Relaxed surfaces of HfGa3Ni12 (Im-3m)

Miller indices refer to the conventional cell with roughly a = 7.2 Å. A slab's termination, or an adsorbate's site, needn't be the most stable one. Unless it was free, the lattice is the bulk crystal's, which may come from another functional.

A (111) slab (15 Ga, 5 Hf and 60 Ni atoms, net moment 17.4 μB), relaxed in r2SCAN:
80
Lattice="10.1216 0 0 5.0608 8.7656 0 0 0 23.3309" pbc="T T F"
Hf 0 0 7.346
Ga 5.061 0.041 7.484
Ni 3.74 2.159 7.536
Ni 6.382 2.159 7.536
Ga 2.566 4.362 7.484
Ni 5.061 4.447 7.536
Ga 7.556 4.362 7.484
Ni 8.857 2.243 7.644
Ni 11.386 2.243 7.644
Ni 10.122 4.392 7.603
Ni 6.371 6.549 7.644
Ni 13.872 6.549 7.644
Ni 8.864 6.57 7.603
Ni 11.379 6.57 7.603
Ni 7.636 8.739 7.644
Ni 12.608 8.739 7.644
Ni 1.248 0.721 9.569
Ni 3.777 0.705 9.636
Ni 6.345 0.705 9.636
Ni 8.873 0.721 9.569
Ni 2.499 2.918 9.636
Hf 5.061 2.922 9.572
Ni 7.623 2.918 9.636
Ga 10.122 2.961 9.634
Ni 3.783 5.142 9.636
Ni 6.339 5.142 9.636
Ni 8.822 5.093 9.556
Ni 11.421 5.093 9.556
Ni 5.061 7.324 9.569
Ga 7.625 7.285 9.634
Ni 10.122 7.345 9.556
Ga 12.618 7.285 9.634
Ni 10.122 1.47 11.602
Ni 6.334 8.03 11.602
Ni 13.909 8.03 11.602
Ga 2.53 1.461 11.665
Ni 5.061 1.452 11.729
Ga 7.591 1.461 11.665
Ni 8.837 3.618 11.665
Ni 11.407 3.618 11.665
Ni 3.788 3.657 11.729
Ni 6.334 3.657 11.729
Ga 5.061 5.844 11.665
Ni 7.552 5.844 11.665
Hf 10.122 5.844 11.665
Ni 12.692 5.844 11.665
Ni 8.837 8.069 11.665
Ni 11.407 8.069 11.665
Ni 2.562 0.004 13.695
Ni 7.56 0.004 13.695
Ni 1.284 2.217 13.695
Ni 8.837 2.217 13.695
Ga 7.625 4.402 13.697
Ga 12.618 4.402 13.697
Ni 3.783 6.545 13.695
Ni 6.339 6.545 13.695
Ga 10.122 8.727 13.697
Hf 0 0 13.759
Ni 3.812 2.201 13.762
Ni 6.309 2.201 13.762
Ni 10.122 4.343 13.775
Ni 5.061 4.363 13.762
Ni 8.822 6.594 13.775
Ni 11.421 6.594 13.775
Ni 3.796 0.679 15.687
Ni 6.325 0.679 15.687
Ni 2.486 2.948 15.687
Ni 7.636 2.948 15.687
Ni 3.751 5.138 15.687
Ni 6.371 5.138 15.687
Ni 8.864 5.118 15.728
Ni 11.379 5.118 15.728
Ni 10.122 7.296 15.728
Ni 1.321 0.763 15.795
Ni 8.801 0.763 15.795
Ga 10.122 2.881 15.847
Ni 5.061 7.24 15.795
Ga 7.556 7.325 15.847
Ga 12.687 7.325 15.847
Hf 5.061 2.922 15.984

A (211) slab (12 Ga, 4 Hf and 48 Ni atoms, net moment 12.4 μB), relaxed in r2SCAN with the first 24 atoms held:
64
Lattice="6.1982 0 0 0 10.1216 0 0 0 25.9923" pbc="T T F"
Ni 4.132 1.286 11.211
Ni 4.099 3.775 11.164
Ni 4.099 6.346 11.164
Ni 4.132 8.836 11.211
Ga 0 0 11.906
Ni 0 2.49 11.906
Hf 0 5.061 11.906
Ni 0 7.632 11.906
Ni 2.066 1.286 12.601
Ni 2.099 3.775 12.649
Ni 2.099 6.346 12.649
Ni 2.066 8.836 12.601
Ni 4.165 0 13.344
Ga 4.132 2.53 13.367
Ni 4.099 5.061 13.391
Ga 4.132 7.591 13.367
Ni 6.165 1.286 14.086
Ni 0 3.775 14.133
Ni 0 6.346 14.133
Ni 6.165 8.836 14.086
Hf 2.066 0 14.828
Ni 2.066 2.571 14.828
Ga 2.066 5.061 14.828
Ni 2.066 7.55 14.828
Ga 6.185 2.483 7.632
Ga 6.185 7.639 7.632
Ni 0.263 0 7.689
Ni 0.072 5.061 7.702
Ni 2.051 3.803 8.34
Ni 2.051 6.318 8.34
Ni 2.052 1.365 8.394
Ni 2.052 8.757 8.394
Hf 4.177 0 8.779
Ga 4.138 5.061 8.926
Ni 4.113 2.59 8.999
Ni 4.113 7.532 8.999
Ni 6.175 3.769 9.703
Ni 6.175 6.353 9.703
Ni 6.186 1.262 9.779
Ni 6.186 8.86 9.779
Ni 2.091 0 10.45
Ni 2.115 5.061 10.428
Ga 2.044 2.56 10.49
Ga 2.044 7.561 10.49
Ni 4.151 1.29 15.54
Ni 4.151 8.832 15.54
Ni 4.14 3.808 15.572
Ni 4.14 6.314 15.572
Ga 0.037 2.506 16.23
Ga 0.037 7.616 16.23
Ni 6.126 0 16.267
Ni 6.194 5.061 16.276
Ni 2.068 3.814 16.975
Ni 2.068 6.307 16.975
Ni 2.019 1.315 17.115
Ni 2.019 8.807 17.115
Ni 4.124 2.491 17.648
Ni 4.124 7.631 17.648
Ga 3.928 0 17.765
Hf 4.096 5.061 17.908
Ni 6.025 1.207 18.279
Ni 0.049 3.731 18.296
Ni 0.049 6.391 18.296
Ni 6.025 8.914 18.279

A (110) slab (9 Ga, 3 Hf and 36 Ni atoms, net moment 8.3 μB), relaxed in r2SCAN with the first 16 atoms held:
48
Lattice="6.1982 0 0 -2.0661 5.8437 0 0 0 28.9785" pbc="T T F"
Ni 0 0 12.642
Ga 4.132 1.461 12.602
Ni 2.066 2.922 12.561
Ga 0 4.383 12.602
Ni 2.066 0.695 13.846
Ni -0.033 2.18 13.846
Ni 4.165 3.664 13.846
Ni 2.066 5.149 13.846
Ga 0 0 15.132
Ni 4.165 1.437 15.132
Hf 2.066 2.922 15.132
Ni -0.033 4.406 15.132
Ni 2.066 0.695 16.418
Ni -0.033 2.18 16.418
Ni 4.165 3.664 16.418
Ni 2.066 5.149 16.418
Ni 0 0 7.586
Ga 4.21 1.406 7.649
Ni 2.066 2.922 7.623
Ga -0.078 4.438 7.649
Ni 2.13 0.773 8.747
Ni 0.019 2.266 8.747
Ni 4.113 3.577 8.747
Ni 2.002 5.071 8.747
Hf 0 0 10.034
Ni 4.107 1.479 10.11
Ga 2.066 2.922 10.086
Ni 0.025 4.365 10.11
Ni 2.097 0.741 11.353
Ni -0.001 2.224 11.353
Ni 4.133 3.62 11.353
Ni 2.035 5.103 11.353
Ga 4.119 1.47 17.636
Ga 0.013 4.374 17.636
Ni 0 0 17.657
Ni 2.066 2.922 17.719
Ni 2.083 0.74 18.893
Ni 0.003 2.21 18.893
Ni 4.129 3.634 18.893
Ni 2.05 5.104 18.893
Ni 4.122 1.468 20.134
Ni 0.01 4.376 20.134
Ga 2.066 2.922 20.227
Hf 0 0 20.298
Ni 2.165 0.781 21.337
Ni 0.015 2.301 21.337
Ni 4.118 3.543 21.337
Ni 1.968 5.063 21.337

A (100) slab (9 Ga, 3 Hf and 36 Ni atoms, net moment 7.4 μB), relaxed in r2SCAN with the first 16 atoms held:
48
Lattice="7.1571 0 0 0 7.1571 0 0 0 23.9752" pbc="T T F"
Ni 1.818 0 11.136
Ni 5.339 0 11.136
Ni 0 1.818 11.136
Ni 3.579 1.76 11.079
Ni 1.76 3.579 11.079
Ni 5.397 3.579 11.079
Ni 0 5.339 11.136
Ni 3.579 5.397 11.079
Ga 0 0 12.897
Ga 3.579 0 12.897
Ni 1.76 1.76 12.897
Ni 5.397 1.76 12.897
Ga 0 3.579 12.897
Hf 3.579 3.579 12.897
Ni 1.76 5.397 12.897
Ni 5.397 5.397 12.897
Ni 1.9 0 7.561
Ni 5.257 0 7.561
Ni 0 1.9 7.561
Ni 0 5.257 7.561
Ni 3.579 1.846 7.659
Ni 1.846 3.579 7.659
Ni 5.311 3.579 7.659
Ni 3.579 5.311 7.659
Hf 0 0 9.248
Ga 3.579 0 9.317
Ni 1.819 1.819 9.312
Ni 5.338 1.819 9.312
Ga 0 3.579 9.317
Ni 1.819 5.338 9.312
Ni 5.338 5.338 9.312
Ga 3.579 3.579 9.428
Ni 1.768 0 14.708
Ni 5.389 0 14.708
Ni 3.579 1.722 14.66
Ni 0 1.768 14.708
Ni 1.722 3.579 14.66
Ni 5.435 3.579 14.66
Ni 0 5.389 14.708
Ni 3.579 5.435 14.66
Ni 1.834 1.834 16.337
Ni 5.323 1.834 16.337
Ga 3.579 3.579 16.286
Ni 1.834 5.323 16.337
Ni 5.323 5.323 16.337
Ga 3.579 0 16.478
Ga 0 3.579 16.478
Hf 0 0 16.596
